Relaxed structures from a DFT study of SiICH3 adsorbed on Si-terminated Mo3Si(110)

They can include metastable forms and reference structures, such as a clean host or a free molecule. Learned potentials proposed many of the starting structures, and made any amorphous part.

A slab (CH3IMo48Si25), relaxed in rev-vdW-DF2 with the first 32 atoms held:
78
Lattice="11.9807 0 0 -3.9936 11.2955 0 0 0 25" pbc="T T F"
Si 5.99 0 6
Si 9.984 1.412 6
Si 1.997 2.824 6
Si 5.99 4.236 6
Si -1.997 5.648 6
Si 1.997 7.06 6
Si 5.99 8.472 6
Si -1.997 9.884 6
Mo 0.499 0.706 6.865
Mo 3.494 0.706 6.865
Mo -0.499 3.53 6.865
Mo 8.486 3.53 6.865
Mo 4.493 6.354 6.865
Mo 7.488 6.354 6.865
Mo 0.499 9.178 6.865
Mo 3.494 9.178 6.865
Mo 7.987 0.706 7.729
Mo 5.99 2.118 7.729
Mo 3.994 3.53 7.729
Mo 1.997 4.942 7.729
Mo 0 6.354 7.729
Mo -1.997 7.766 7.729
Mo 7.987 9.178 7.729
Mo 5.99 10.589 7.729
Mo 1.498 2.118 8.594
Mo 10.483 2.118 8.594
Mo 6.489 4.942 8.594
Mo 9.485 4.942 8.594
Mo 2.496 7.766 8.594
Mo 5.491 7.766 8.594
Mo -1.498 10.589 8.594
Mo 1.498 10.589 8.594
Si 0.005 0.017 9.437
Si 3.986 1.398 9.439
Si 8.006 2.828 9.442
Si -0.005 4.228 9.431
Si 3.999 5.66 9.428
Si 7.982 7.051 9.435
Si 0.005 8.49 9.442
Si 3.999 9.893 9.445
Mo 6.561 0.776 10.314
Mo 5.431 3.442 10.313
Mo 2.559 3.619 10.318
Mo 1.437 6.275 10.318
Mo -1.435 6.443 10.318
Mo -2.574 9.116 10.321
Mo 6.533 9.261 10.295
Mo 9.452 0.617 10.374
Mo 0.015 2.137 11.142
Mo 10.001 3.561 11.146
Mo 5.982 6.346 11.144
Mo 2.005 0.719 11.165
Mo 7.988 4.947 11.153
Mo 3.991 7.767 11.155
Mo 1.996 9.18 11.166
Mo -0.004 10.588 11.165
Mo 4.45 2.067 12.114
Mo 7.525 2.208 12.075
Mo 0.452 4.883 12.107
Mo 3.541 5.013 12.096
Mo 8.436 7.686 12.086
Mo -0.46 7.841 12.108
Mo 4.392 10.424 12.197
Mo 7.563 10.682 12.18
Si 6.075 8.513 12.647
Si 6.024 0.09 12.683
Si 9.923 1.461 12.717
Si 2.039 2.892 12.69
Si 5.945 4.179 12.683
Si -1.952 5.72 12.691
Si 1.948 7 12.687
Si -2.054 9.825 12.709
Si 10.775 0.012 14.421
I 4.52 10.23 15.169
H 0.273 1.507 15.682
C 11.401 0.874 15.976
H 10.631 1.499 16.447
H 11.754 0.127 16.703

A slab (CH3IMo48Si25), relaxed in rev-vdW-DF2 with the first 32 atoms held:
78
Lattice="11.9807 0 0 -3.9936 11.2955 0 0 0 25" pbc="T T F"
Si 5.99 0 6
Si 9.984 1.412 6
Si 1.997 2.824 6
Si 5.99 4.236 6
Si -1.997 5.648 6
Si 1.997 7.06 6
Si 5.99 8.472 6
Si -1.997 9.884 6
Mo 0.499 0.706 6.865
Mo 3.494 0.706 6.865
Mo -0.499 3.53 6.865
Mo 8.486 3.53 6.865
Mo 4.493 6.354 6.865
Mo 7.488 6.354 6.865
Mo 0.499 9.178 6.865
Mo 3.494 9.178 6.865
Mo 7.987 0.706 7.729
Mo 5.99 2.118 7.729
Mo 3.994 3.53 7.729
Mo 1.997 4.942 7.729
Mo 0 6.354 7.729
Mo -1.997 7.766 7.729
Mo 7.987 9.178 7.729
Mo 5.99 10.589 7.729
Mo 1.498 2.118 8.594
Mo 10.483 2.118 8.594
Mo 6.489 4.942 8.594
Mo 9.485 4.942 8.594
Mo 2.496 7.766 8.594
Mo 5.491 7.766 8.594
Mo -1.498 10.589 8.594
Mo 1.498 10.589 8.594
Si 0.005 -0.001 9.428
Si 3.986 1.4 9.431
Si 7.999 2.833 9.44
Si -0.016 4.225 9.439
Si 4.002 5.653 9.428
Si 7.977 7.06 9.446
Si 0.002 8.484 9.438
Si 3.994 9.87 9.435
Mo 9.446 0.619 10.319
Mo 6.558 0.792 10.322
Mo 5.433 3.445 10.319
Mo 2.555 3.616 10.317
Mo 1.432 6.265 10.313
Mo -1.465 6.452 10.322
Mo -2.567 9.1 10.324
Mo 6.563 9.252 10.35
Mo 3.969 7.744 11.131
Mo 0.005 10.599 11.149
Mo 1.998 0.71 11.153
Mo 0.001 2.12 11.159
Mo 9.982 3.527 11.161
Mo 7.984 4.936 11.166
Mo 5.987 6.335 11.158
Mo 1.991 9.178 11.152
Mo 4.446 2.049 12.102
Mo 7.538 2.178 12.12
Mo 0.458 4.885 12.112
Mo 3.536 5.003 12.105
Mo -0.444 7.853 12.089
Mo 4.415 10.514 12.061
Mo 8.413 7.645 12.197
Mo 7.607 10.73 12.192
Si 6.032 0.063 12.693
Si 9.936 1.349 12.703
Si 2.041 2.888 12.686
Si 5.945 4.164 12.693
Si -1.933 5.706 12.685
Si 1.945 6.997 12.685
Si 5.933 8.472 12.67
Si -2.018 9.821 12.684
Si 6.879 9.839 14.367
I 8.238 7.683 15.163
H 5.208 11.1 15.687
C 5.952 10.327 15.937
H 5.446 9.463 16.386
H 6.664 10.743 16.665

A slab (CH3IMo48Si25), relaxed in rev-vdW-DF2 with the first 32 atoms held:
78
Lattice="11.9807 0 0 -3.9936 11.2955 0 0 0 25" pbc="T T F"
Si 5.99 0 6
Si 9.984 1.412 6
Si 1.997 2.824 6
Si 5.99 4.236 6
Si -1.997 5.648 6
Si 1.997 7.06 6
Si 5.99 8.472 6
Si -1.997 9.884 6
Mo 0.499 0.706 6.865
Mo 3.494 0.706 6.865
Mo -0.499 3.53 6.865
Mo 8.486 3.53 6.865
Mo 4.493 6.354 6.865
Mo 7.488 6.354 6.865
Mo 0.499 9.178 6.865
Mo 3.494 9.178 6.865
Mo 7.987 0.706 7.729
Mo 5.99 2.118 7.729
Mo 3.994 3.53 7.729
Mo 1.997 4.942 7.729
Mo 0 6.354 7.729
Mo -1.997 7.766 7.729
Mo 7.987 9.178 7.729
Mo 5.99 10.589 7.729
Mo 1.498 2.118 8.594
Mo 10.483 2.118 8.594
Mo 6.489 4.942 8.594
Mo 9.485 4.942 8.594
Mo 2.496 7.766 8.594
Mo 5.491 7.766 8.594
Mo -1.498 10.589 8.594
Mo 1.498 10.589 8.594
Si 0.004 0.018 9.435
Si 3.993 1.405 9.44
Si 7.989 2.823 9.438
Si -0.008 4.227 9.43
Si 4.004 5.655 9.437
Si 7.978 7.044 9.433
Si -0.002 8.47 9.445
Si 3.981 9.867 9.435
Mo 9.412 0.628 10.304
Mo 6.551 0.78 10.322
Mo 5.459 3.446 10.349
Mo 2.553 3.616 10.314
Mo 1.441 6.265 10.312
Mo -2.564 9.108 10.305
Mo 6.551 9.268 10.311
Mo -1.46 6.421 10.369
Mo 9.981 3.504 11.119
Mo 5.99 6.384 11.133
Mo 1.993 0.702 11.156
Mo 0.005 2.118 11.155
Mo 7.981 4.928 11.154
Mo 3.982 7.763 11.154
Mo 1.991 9.174 11.158
Mo -0.002 10.585 11.157
Mo 4.421 2.015 12.078
Mo 0.46 4.872 12.099
Mo 3.516 5.008 12.107
Mo 8.447 7.725 12.077
Mo -0.439 7.859 12.085
Mo 4.445 10.515 12.081
Mo 7.531 10.65 12.109
Mo 7.57 2.201 12.162
Si 6.044 0.07 12.693
Si 9.961 1.329 12.663
Si 2.042 2.883 12.688
Si 5.869 4.185 12.722
Si 1.944 6.995 12.693
Si 6.024 8.546 12.675
Si -2.043 9.824 12.691
Si -1.903 5.676 12.789
Si 7.942 5.141 13.736
I 8.159 2.824 15.05
H 7.761 7.326 14.955
C 7.463 6.288 15.172
H 6.379 6.257 15.354
H 7.997 5.957 16.075

A slab (CH3IMo48Si25), relaxed in rev-vdW-DF2 with the first 32 atoms held:
78
Lattice="11.9807 0 0 -3.9936 11.2955 0 0 0 25" pbc="T T F"
Si 5.99 0 6
Si 9.984 1.412 6
Si 1.997 2.824 6
Si 5.99 4.236 6
Si -1.997 5.648 6
Si 1.997 7.06 6
Si 5.99 8.472 6
Si -1.997 9.884 6
Mo 0.499 0.706 6.865
Mo 3.494 0.706 6.865
Mo -0.499 3.53 6.865
Mo 8.486 3.53 6.865
Mo 4.493 6.354 6.865
Mo 7.488 6.354 6.865
Mo 0.499 9.178 6.865
Mo 3.494 9.178 6.865
Mo 7.987 0.706 7.729
Mo 5.99 2.118 7.729
Mo 3.994 3.53 7.729
Mo 1.997 4.942 7.729
Mo 0 6.354 7.729
Mo -1.997 7.766 7.729
Mo 7.987 9.178 7.729
Mo 5.99 10.589 7.729
Mo 1.498 2.118 8.594
Mo 10.483 2.118 8.594
Mo 6.489 4.942 8.594
Mo 9.485 4.942 8.594
Mo 2.496 7.766 8.594
Mo 5.491 7.766 8.594
Mo -1.498 10.589 8.594
Mo 1.498 10.589 8.594
Si 0.007 0.012 9.434
Si 3.981 1.401 9.441
Si 7.988 2.833 9.43
Si 0 4.229 9.433
Si 4.005 5.66 9.439
Si 7.983 7.042 9.445
Si -0.002 8.47 9.446
Si 3.983 9.87 9.437
Mo 9.421 0.616 10.32
Mo 6.546 0.79 10.318
Mo 5.428 3.444 10.319
Mo 2.535 3.619 10.319
Mo 1.455 6.275 10.3
Mo -2.563 9.096 10.312
Mo 6.548 9.263 10.318
Mo -1.433 6.397 10.365
Mo -0.012 2.107 11.146
Mo 9.969 3.505 11.113
Mo 1.993 0.707 11.165
Mo 7.976 4.921 11.155
Mo 5.993 6.358 11.162
Mo 3.994 7.773 11.164
Mo 2.004 9.183 11.162
Mo 0.002 10.596 11.16
Mo 4.441 2.061 12.112
Mo 7.538 2.178 12.105
Mo 3.546 5.018 12.089
Mo 8.44 7.72 12.103
Mo -0.416 7.875 12.055
Mo 4.462 10.548 12.11
Mo 7.524 10.662 12.109
Mo 0.413 4.799 12.154
Si 6.036 0.072 12.689
Si 9.957 1.389 12.719
Si 2.033 2.892 12.701
Si 5.942 4.173 12.688
Si 1.932 6.963 12.686
Si 6.036 8.539 12.69
Si -2.043 9.82 12.687
Si 9.942 5.689 12.758
Si -0.487 4.94 14.452
I 10.535 2.814 15.543
H -0.107 7.114 15.569
C -0.314 6.096 15.931
H -1.224 6.104 16.546
H 0.531 5.767 16.555
